Relaxed surfaces of Y3Ru4Si4 (I4/mmm)

Miller indices refer to the conventional cell with roughly a = 4.2 Å, c = 22.5 Å. A slab's termination, or an adsorbate's site, needn't be the most stable one. Unless it was free, the lattice is the bulk crystal's, which may come from another functional.

A (001) slab (4 Ru, 4 Si and 3 Y atoms), relaxed in r2SCAN:
11
Lattice="4.1913 0 0 0 4.1913 0 0 0 24.1857" pbc="T T F"
Y 0 0 7.693
Si 2.096 2.096 8.502
Ru 2.096 0 9.692
Ru 0 2.096 9.692
Si 0 0 10.84
Y 2.096 2.096 12.093
Si 0 0 13.345
Ru 2.096 0 14.493
Ru 0 2.096 14.493
Si 2.096 2.096 15.683
Y 0 0 16.493

A (100) slab (20 Ru, 20 Si and 15 Y atoms), relaxed in r2SCAN:
55
Lattice="4.1913 0 0 0 22.4648 0 0 0 23.6825" pbc="T T F"
Y 0 6.921 7.585
Y 0 15.544 7.585
Ru 2.096 2.414 7.719
Si 0 3.53 7.667
Ru 2.096 8.839 7.75
Si 0 9.979 7.672
Si 0 12.486 7.672
Ru 2.096 13.626 7.75
Si 0 18.935 7.667
Ru 2.096 20.051 7.719
Y 0 0 7.869
Y 2.096 4.459 9.647
Y 2.096 18.006 9.647
Y 2.096 11.232 9.731
Si 2.096 1.251 9.775
Ru 0 2.376 9.775
Si 2.096 7.614 9.765
Ru 0 8.809 9.768
Ru 0 13.655 9.768
Si 2.096 14.851 9.765
Ru 0 20.088 9.775
Si 2.096 21.214 9.775
Y 0 0 11.841
Ru 2.096 2.406 11.841
Si 0 3.602 11.841
Y 0 6.736 11.841
Ru 2.096 8.847 11.841
Si 0 9.976 11.841
Si 0 12.489 11.841
Ru 2.096 13.618 11.841
Y 0 15.729 11.841
Si 0 18.863 11.841
Ru 2.096 20.059 11.841
Si 2.096 1.251 13.908
Ru 0 2.376 13.908
Si 2.096 7.614 13.918
Ru 0 8.809 13.914
Ru 0 13.655 13.914
Si 2.096 14.851 13.918
Ru 0 20.088 13.908
Si 2.096 21.214 13.908
Y 2.096 4.459 14.035
Y 2.096 11.232 13.952
Y 2.096 18.006 14.035
Y 0 0 15.814
Ru 2.096 8.839 15.933
Ru 2.096 13.626 15.933
Ru 2.096 2.414 15.964
Si 0 3.53 16.015
Si 0 9.979 16.01
Si 0 12.486 16.01
Si 0 18.935 16.015
Ru 2.096 20.051 15.964
Y 0 6.921 16.098
Y 0 15.544 16.098

A (110) slab (16 Ru, 16 Si and 12 Y atoms), relaxed in r2SCAN:
44
Lattice="5.9273 0 0 -2.9637 11.2324 0 0 0 27.1547" pbc="T T F"
Ru -1.557 8.828 7.868
Ru 1.557 8.827 7.868
Y 0 6.858 8.868
Y 2.964 4.366 9.127
Si 0 3.717 9.176
Si 2.964 7.551 9.224
Si 0 9.934 9.189
Si 2.964 1.103 9.332
Y 2.964 11.021 9.28
Ru 1.456 2.388 10.507
Ru 4.472 2.387 10.507
Ru -1.471 8.768 10.699
Ru 1.471 8.768 10.699
Si 0 1.212 12.033
Si 2.964 3.587 12.005
Y 0 4.523 12.12
Y 2.964 6.771 12.164
Si 0 7.641 12.205
Si 2.964 9.93 12.152
Y 0 11.189 12.162
Ru 1.483 2.382 13.477
Ru 4.444 2.382 13.477
Ru -1.483 8.85 13.677
Ru 1.483 8.85 13.677
Si 0 3.591 14.95
Y 0 0.043 14.993
Si 2.964 1.303 15.003
Y 2.963 4.461 14.991
Y 0 6.709 15.035
Si 0 10.021 15.122
Si 2.964 7.646 15.15
Ru 1.471 2.464 16.455
Ru 4.456 2.465 16.455
Ru -1.456 8.845 16.648
Ru 1.456 8.845 16.648
Si 2.964 10.129 17.822
Y 2.964 0.211 17.875
Si 2.964 3.682 17.931
Si 0 1.298 17.966
Y 2.964 6.866 18.027
Si 0 7.516 17.978
Y 0 4.375 18.287
Ru 1.557 2.405 19.286
Ru 4.37 2.405 19.286

A (219) slab (28 Ru, 28 Si and 21 Y atoms), relaxed in r2SCAN:
77
Lattice="9.372 0 0 -2.8116 14.0468 0 0 0 25.6512" pbc="T T F"
Ru 5.719 11.448 7.753
Si 3.717 12.558 7.784
Y 6.524 13.907 7.829
Ru 6.674 6.196 8.423
Si 4.718 7.533 8.423
Si 0.867 10.519 8.475
Ru -0.935 11.919 8.548
Y 7.536 9.029 8.607
Y 8.399 4 8.88
Si 1.85 5.05 9.124
Ru 1.847 12.501 9.125
Si -0.015 13.989 9.149
Ru 0.026 6.539 9.221
Y 5.623 1.222 9.315
Ru 2.833 7.107 9.768
Si 0.974 8.6 9.909
Y 3.77 10.149 9.868
Si 6.568 11.651 9.933
Ru 4.675 13.121 9.876
Y 4.796 4.958 9.96
Si 8.445 1.193 10.604
Si 7.498 6.169 10.638
Ru 5.623 7.705 10.592
Ru -1.881 13.732 10.607
Y 1.89 2.482 10.789
Ru 3.745 0.259 11.309
Si 2.781 12.797 11.311
Ru -0.914 8.256 11.377
Y -0.017 11.267 11.408
Si 6.567 9.708 11.455
Y 0.891 6.016 11.851
Ru 6.548 0.799 12.036
Si 4.683 2.354 12.039
Si 3.737 7.289 12.012
Ru 1.872 8.786 12.098
Y 7.501 3.55 12.318
Ru 0.012 1.35 12.828
Ru 4.674 9.365 12.824
Y 5.623 12.381 12.826
Si -0.926 13.934 12.779
Si 2.8 10.827 12.872
Y 6.557 7.164 13.333
Ru 2.814 1.929 13.553
Si 0.949 3.426 13.64
Si 0.003 8.361 13.612
Ru -1.862 9.916 13.616
Y 3.795 4.699 13.8
Si 7.491 1.007 14.196
Y 1.891 13.494 14.244
Ru 5.6 2.459 14.274
Ru 0.941 10.456 14.342
Si -0.906 11.965 14.34
Y 2.796 8.233 14.862
Si 6.56 4.546 15.014
Si 5.613 9.522 15.047
Ru 3.755 11.029 15.044
Ru 8.435 3.01 15.059
Si 3.712 2.115 15.743
Y -0.11 5.757 15.691
Si 4.678 13.11 15.718
Y 0.916 0.566 15.783
Ru 6.572 11.641 15.775
Ru 1.853 3.608 15.883
Y -0.937 9.492 16.336
Ru 4.66 4.176 16.43
Si 2.836 5.665 16.527
Si 1.889 10.773 16.502
Ru 0.027 12.261 16.526
Y 5.659 6.714 16.771
Y 6.522 1.686 17.045
Ru 2.809 12.843 17.103
Si 3.819 0.196 17.176
Si -0.032 3.182 17.228
Ru 7.384 4.519 17.228
Y 4.722 10.854 17.822
Si -1.843 12.204 17.867
Ru 5.528 13.313 17.898

A (118) slab (24 Ru, 24 Si and 18 Y atoms), relaxed in r2SCAN:
66
Lattice="5.9273 0 0 2.9637 16.331 0 0 0 27.8654" pbc="T T F"
Y 5.927 5.058 7.648
Si 2.964 9.054 8.051
Si 2.964 5.464 8.323
Ru 1.492 7.286 8.286
Ru 4.436 7.286 8.286
Y 5.927 9.909 8.971
Si 2.963 14.447 9.419
Y 2.964 2.616 9.694
Ru 4.404 12.553 9.658
Ru 7.45 12.553 9.659
Si 2.964 10.694 9.808
Y 5.927 14.86 9.91
Si 5.927 6.933 10.059
Ru 1.494 5.055 10.164
Ru 4.433 5.055 10.165
Si 5.927 3.214 10.318
Y 2.964 7.724 10.925
Y 5.927 0.398 11.521
Si 5.927 12.296 11.467
Ru 4.437 10.4 11.663
Ru 7.418 10.4 11.663
Si 5.927 8.568 11.918
Si 2.964 4.736 12.029
Y 2.964 12.949 12.016
Si 2.964 0.947 12.244
Ru 1.49 2.869 12.153
Ru 4.438 2.869 12.153
Y 5.927 5.585 12.92
Si 2.964 10.172 13.554
Ru 4.436 8.287 13.739
Ru 7.419 8.287 13.739
Y 5.927 14.556 13.714
Si 2.964 6.432 13.877
Si 5.927 2.565 13.988
Ru 1.472 0.71 14.127
Ru 4.455 0.71 14.127
Y 5.927 10.772 14.151
Si 2.964 15.156 14.312
Y 2.964 3.412 14.945
Si 5.927 8.05 15.622
Ru 1.474 6.128 15.712
Ru 4.453 6.128 15.712
Si 5.927 4.261 15.836
Y 2.964 12.379 15.849
Si 2.964 0.429 15.947
Ru 4.437 14.928 16.202
Ru 7.418 14.928 16.202
Y 2.964 8.599 16.344
Si 5.927 13.033 16.399
Y 5.927 1.273 16.94
Si 2.964 5.783 17.547
Ru 1.47 3.942 17.701
Ru 4.458 3.942 17.701
Si 2.964 2.064 17.807
Y 5.928 10.468 17.956
Si 2.964 14.634 18.058
Y 5.927 6.381 18.171
Ru 4.404 12.775 18.207
Ru 7.451 12.775 18.207
Si 2.964 10.881 18.446
Y 5.927 15.419 18.894
Si 5.927 3.533 19.542
Ru 1.472 1.711 19.58
Ru 4.455 1.711 19.579
Si 2.964 16.274 19.815
Y 2.964 3.939 20.217

A (217) slab (28 Ru, 28 Si and 21 Y atoms), relaxed in r2SCAN:
77
Lattice="9.372 0 0 0.9372 13.0079 0 0 0 25.8488" pbc="T T F"
Ru 7.611 2.539 7.777
Ru 9.516 10.17 7.839
Si 5.593 3.613 7.953
Si 7.561 11.508 7.974
Y 1.856 7.932 8.075
Y 8.387 5.014 8.153
Y 0.03 0.038 8.33
Si 2.721 1.54 8.391
Si 4.678 8.956 8.374
Ru 0.94 2.943 8.627
Ru 2.839 10.425 8.648
Y 7.619 8.768 9.215
Ru 5.654 10.948 9.236
Ru 3.709 3.432 9.256
Si 1.862 4.993 9.433
Si 3.787 12.425 9.529
Y 5.65 0.969 9.685
Y 4.716 6.175 9.759
Si 8.453 2.47 9.962
Si 0.94 9.904 10.043
Ru 6.553 3.917 10.093
Ru 8.451 11.449 10.146
Ru 9.38 4.442 10.891
Ru 1.897 11.921 10.956
Si 7.505 5.925 11.057
Si 8.449 0.343 11.229
Y 3.727 9.631 11.155
Y 1.868 1.896 11.385
Si 4.653 3.442 11.457
Y 0.903 7.164 11.493
Si 6.556 10.876 11.482
Ru 2.8 4.913 11.664
Ru 4.696 12.388 11.719
Ru 5.611 5.382 12.45
Ru 7.493 12.847 12.544
Si 3.734 6.872 12.682
Si 4.681 1.298 12.772
Y 9.344 10.601 12.848
Y 7.498 2.836 12.924
Y 6.589 8.079 13
Si 0.942 4.374 13.077
Si 2.827 11.808 13.167
Ru 8.439 5.833 13.305
Ru 9.384 0.29 13.398
Ru 1.865 6.292 14.13
Ru 2.823 0.759 14.184
Si 0.97 2.23 14.392
Si 9.377 7.804 14.366
Y 5.658 11.516 14.356
Y 3.755 3.776 14.464
Si 6.547 5.329 14.62
Y 2.833 9.049 14.694
Si 8.427 12.755 14.791
Ru 4.663 6.759 14.893
Ru 5.615 1.23 14.958
Ru 7.481 7.231 15.703
Ru 8.442 1.755 15.756
Si 5.62 8.775 15.806
Si 6.543 3.202 15.886
Y 1.844 12.504 16.09
Y 9.345 4.703 16.163
Si 2.774 6.255 16.32
Si 3.761 0.679 16.416
Ru 1.915 2.24 16.593
Ru 0.906 7.732 16.613
Y 8.314 9.912 16.634
Ru 4.683 2.729 17.222
Ru 3.721 8.255 17.201
Si 2.902 4.132 17.458
Y 5.593 5.634 17.519
Si 1.882 9.724 17.475
Y 6.608 0.657 17.696
Y 4.704 10.747 17.774
Si 9.402 2.059 17.896
Si 8.371 7.172 17.875
Ru 6.416 8.51 18.01
Ru 7.384 3.133 18.071

A (215) slab (28 Ru, 28 Si and 21 Y atoms), relaxed in r2SCAN:
77
Lattice="9.372 0 0 -4.686 12.1707 0 0 0 27.5112" pbc="T T F"
Y 6.566 6.586 7.707
Ru -0.894 4.137 8.116
Si 0.844 2.418 8.314
Si 3.011 11.154 8.344
Y 3.942 2.611 8.749
Ru 1.825 4.615 8.821
Si 0.056 6.176 8.802
Ru 5.733 0.089 8.938
Si 6.436 4.18 9.198
Y 2.798 7.833 9.201
Ru 8.539 0.955 9.379
Ru 4.663 5.667 9.379
Y -3.731 10.808 9.485
Si -1.052 11.848 9.956
Si 6.523 1.969 10.061
Ru -1.881 6.062 10.216
Ru 1.859 1.369 10.256
Si 5.635 7.657 10.438
Y -0.114 3.642 10.738
Si 2.85 5.045 10.821
Y -0.92 8.792 10.898
Ru 0.925 6.456 11.028
Y 1.938 11.281 11.171
Ru 4.654 1.332 11.388
Si 0.045 0.406 11.592
Ru 3.759 6.968 11.82
Si 2.87 2.821 11.867
Y 5.617 4.29 12.142
Ru 7.492 1.726 12.21
Si 1.86 8.368 12.196
Si -0.961 5.879 12.439
Ru -2.816 7.32 12.683
Y 4.699 9.547 12.783
Y -1.954 11.997 12.816
Ru 0.94 2.098 13.091
Ru -0.006 7.718 13.518
Si 5.624 0.954 13.566
Si -0.962 3.515 13.552
Y 1.874 5.052 13.756
Si -1.875 9.149 13.945
Ru 3.755 2.385 13.993
Si 4.71 6.589 13.959
Ru 2.809 8.005 14.42
Y 8.422 0.557 14.728
Y 1.016 10.278 14.695
Ru 6.565 2.783 14.828
Si 4.709 4.224 15.072
Si 1.888 1.736 15.315
Ru 5.629 8.378 15.301
Y -1.868 5.814 15.369
Si 0.878 7.283 15.644
Ru -0.01 3.135 15.691
Si 3.704 9.698 15.92
Ru -0.905 8.771 16.123
Y -2.875 10.993 16.34
Ru 2.824 3.648 16.483
Y 4.669 1.312 16.613
Si 0.898 5.059 16.69
Y 3.863 6.462 16.774
Si 7.485 2.446 17.073
Ru 5.63 4.041 17.295
Ru 1.89 8.735 17.255
Si -2.774 8.134 17.45
Si 0.115 10.427 17.555
Y 2.793 11.466 18.026
Ru -0.914 4.437 18.132
Ru 4.581 9.149 18.132
Y 0.951 2.27 18.31
Si 6.685 5.924 18.313
Ru -1.984 10.015 18.573
Si 3.693 3.928 18.709
Ru 1.924 5.488 18.69
Y -0.193 7.493 18.763
Si 2.905 7.686 19.197
Si -3.948 11.121 19.167
Ru 4.643 5.966 19.395
Y 6.555 3.517 19.804

A (107) slab (20 Ru, 20 Si and 15 Y atoms), relaxed in r2SCAN with the first 33 atoms held:
55
Lattice="4.1913 0 0 -2.0956 18.4759 0 0 0 31.162" pbc="T T F"
Ru 0 7.22 12.418
Ru 2.096 15.104 12.374
Si 0 4.831 12.746
Si 2.096 12.752 12.75
Y 2.096 18.022 12.738
Y 0 10.33 13.033
Y 2.096 2.637 13.328
Si 2.096 7.907 13.316
Si 0 15.828 13.32
Ru 0 13.44 13.648
Ru 2.096 5.556 13.692
Ru 2.096 11.776 14.922
Ru 0 3.892 14.966
Si 0 1.503 15.294
Si 2.096 9.424 15.298
Y 2.096 14.695 15.286
Y 0 7.002 15.581
Si 2.096 4.58 15.864
Si 0 12.5 15.868
Y 0 17.785 15.876
Ru 2.096 2.228 16.24
Ru 0 10.112 16.196
Ru 0 0.564 17.514
Ru 2.096 8.448 17.47
Si 2.096 6.097 17.846
Y 2.096 11.367 17.835
Si 2.096 16.652 17.842
Y 0 3.674 18.129
Si 2.096 1.252 18.413
Si 0 9.173 18.416
Y 0 14.457 18.424
Ru 0 6.784 18.744
Ru 0 17.376 18.788
Si 0 11.736 7.84
Y 2.096 9.469 8.309
Ru 2.095 12.22 8.71
Ru 0 10.565 9.917
Si 0 8.143 10.179
Si 2.096 16.13 10.254
Y 0 13.711 10.477
Y 2.096 6.003 10.817
Si 2.095 11.24 10.847
Ru 2.096 8.875 11.124
Ru 0 16.773 11.149
Ru 2.096 5.129 20.038
Ru 2.095 15.706 20.013
Si 2.096 2.764 20.315
Y 2.095 8.001 20.345
Y 0 0.293 20.685
Si 0 16.349 20.908
Si 0 5.861 20.983
Ru 0 3.439 21.245
Ru 2.096 1.784 22.453
Y 2.095 4.535 22.853
Si 0 2.268 23.322

A (103) slab (12 Ru, 12 Si and 9 Y atoms), relaxed in r2SCAN:
33
Lattice="4.1913 0 0 -2.0956 12.8721 0 0 0 26.1024" pbc="T T F"
Si 2.096 4.104 7.708
Ru 0 4.868 8.338
Si 0 8.721 8.317
Y 0 2.106 8.872
Ru 2.096 9.699 8.869
Y 2.096 6.788 9.521
Y -0.001 11.449 9.638
Ru 2.096 3.724 10.047
Si 0 4.687 10.69
Ru 0 8.788 10.709
Si 2.096 1.532 11.114
Si 2.096 9.843 11.25
Ru 0 2.577 11.735
Si 0 6.795 12.003
Ru 2.096 7.816 12.546
Y 2.095 12.641 12.553
Y 2.096 4.684 13.051
Y 0 9.599 13.549
Ru 2.096 1.551 13.557
Si 0 2.573 14.099
Ru 0 6.791 14.367
Si 0 12.397 14.852
Si 2.096 7.836 14.988
Ru 0 0.58 15.394
Si 0 4.681 15.413
Ru 2.096 5.644 16.055
Y 2.096 10.791 16.464
Y 2.096 2.58 16.582
Y 0 7.261 17.231
Ru 0 12.54 17.233
Si 0 0.647 17.785
Ru 0 4.5 17.765
Si 2.096 5.263 18.395

A (114) slab (16 Ru, 16 Si and 12 Y atoms), relaxed in r2SCAN:
44
Lattice="5.9273 0 0 2.9637 12.7004 0 0 0 25.0728" pbc="T T F"
Si 5.926 3.184 7.716
Y 2.962 3.778 8.078
Si 2.962 10.201 8.134
Ru 1.457 1.465 8.507
Ru 4.468 1.464 8.506
Y 5.926 11.267 8.699
Ru 4.426 8.579 8.898
Ru 7.427 8.577 8.896
Y 5.927 6.141 8.96
Si 2.963 12.409 9.169
Si 2.963 6.801 9.502
Si 2.963 1.774 10.312
Y 5.926 2.572 10.616
Si 5.928 8.843 10.668
Ru 1.473 0.005 11.032
Ru 4.454 0.005 11.032
Y 2.963 9.916 11.238
Ru 4.443 7.113 11.384
Ru 7.411 7.114 11.384
Y 2.964 4.642 11.786
Si 5.927 11.039 11.86
Si 5.928 5.404 12.178
Si 5.927 0.38 12.895
Si 2.964 7.446 13.213
Y 2.963 1.143 13.286
Ru 4.448 11.372 13.689
Ru 7.407 11.371 13.688
Y 5.928 8.569 13.835
Ru 1.474 5.78 14.041
Ru 4.454 5.78 14.041
Si 2.964 9.642 14.405
Y 5.928 3.212 14.457
Si 2.964 4.011 14.761
Si 5.928 11.684 15.571
Si 5.928 6.076 15.904
Y 2.964 12.344 16.113
Ru 4.465 9.906 16.175
Ru 7.391 9.908 16.176
Y 2.965 7.218 16.374
Ru 1.459 4.32 16.567
Ru 4.47 4.319 16.566
Si 5.929 8.284 16.938
Y 2.965 2.007 16.995
Si 5.929 2.601 17.357

A (3 1 10) slab (40 Ru, 40 Si and 30 Y atoms), relaxed in r2SCAN:
110
Lattice="13.0416 0 0 0 13.2539 0 0 0 26.9193" pbc="T T F"
Si 3.75 0.057 7.729
Ru 4.584 2.184 7.825
Si 8.615 1.41 7.938
Ru 9.948 3.344 8.044
Y 2.015 2.592 8.274
Y 11.989 5.232 8.499
Y 6.979 3.971 8.617
Si 3.059 9.208 8.832
Ru 3.969 11.326 8.884
Ru 3.974 4.593 8.979
Si 5.25 6.484 8.965
Si 8.068 10.639 9.029
Ru 9.422 5.942 9.147
Si 10.758 7.903 9.093
Ru 9.228 12.692 9.056
Y 11.34 1.419 9.321
Y 1.367 11.901 9.348
Y 6.279 0.053 9.53
Si 1.848 5.267 9.862
Ru 3.292 7.21 9.921
Ru 3.284 0.695 9.983
Si 4.589 2.669 10.133
Si 7.359 6.636 10.127
Ru 8.704 8.615 10.064
Ru 8.638 2.022 10.224
Si 10.066 3.958 10.327
Y 10.737 10.639 10.353
Y 0.495 7.972 10.481
Y 5.663 9.257 10.615
Si 1.183 1.329 11.02
Ru 2.543 3.313 11.11
Ru 2.624 9.931 11.056
Si 3.919 11.948 11.156
Ru 7.992 4.657 11.344
Ru 8.02 11.296 11.294
Si 9.397 0.031 11.353
Si 6.694 2.656 11.411
Y 12.808 3.915 11.775
Y 10.15 6.605 11.755
Y 4.953 5.276 11.851
Si 0.514 10.61 12.065
Ru 1.883 5.944 12.191
Si 3.211 7.916 12.203
Ru 1.889 12.587 12.164
Ru 7.33 7.299 12.407
Si 8.695 9.279 12.395
Ru 7.371 0.66 12.501
Si 6.03 11.959 12.455
Y 12.142 0.019 12.842
Y 4.283 1.334 12.94
Y 9.458 2.625 13.005
Si 12.901 6.605 13.275
Ru 1.193 8.608 13.253
Ru 1.225 1.972 13.37
Si 2.547 3.972 13.384
Si 5.352 7.957 13.536
Ru 6.674 9.957 13.549
Si 8.04 5.323 13.644
Ru 6.706 3.321 13.666
Y 11.483 9.304 13.914
Y 3.617 10.595 13.98
Y 8.799 11.909 14.078
Ru 0.528 11.268 14.418
Si 12.246 2.649 14.524
Ru 0.569 4.629 14.512
Si 1.869 13.224 14.464
Si 4.688 4.013 14.717
Ru 6.016 5.985 14.728
Ru 6.01 12.595 14.755
Si 7.385 1.319 14.854
Y 2.946 6.653 15.068
Y 8.133 8.014 15.144
Y 10.791 5.324 15.165
Si 1.205 9.273 15.509
Ru 12.92 0.633 15.626
Ru 12.949 7.272 15.576
Si 11.544 11.897 15.567
Ru 5.356 8.615 15.809
Si 3.98 13.235 15.763
Ru 5.275 1.997 15.863
Si 6.716 10.6 15.899
Y 2.236 2.672 16.305
Y 7.404 3.956 16.438
Y 10.204 1.289 16.566
Si 10.874 7.971 16.592
Ru 12.302 9.907 16.695
Si 0.54 5.293 16.792
Si 3.311 9.259 16.787
Ru 12.237 3.314 16.855
Ru 4.615 11.234 16.937
Ru 4.607 4.718 16.999
Si 6.051 6.662 17.057
Y 1.62 11.876 17.389
Y 6.532 0.027 17.571
Y 9.6 10.509 17.599
Si 10.183 4.026 17.827
Ru 11.518 5.986 17.772
Si 12.873 1.289 17.891
Ru 3.925 7.336 17.94
Ru 11.713 12.49 17.864
Ru 3.93 0.603 18.035
Si 2.649 5.444 17.954
Si 4.84 2.721 18.088
Y 0.92 7.957 18.302
Y 8.952 6.696 18.42
Y 5.884 9.337 18.645
Ru 10.993 8.585 18.875
Si 12.326 10.519 18.982
Ru 3.315 9.744 19.094
Si 4.149 11.872 19.191
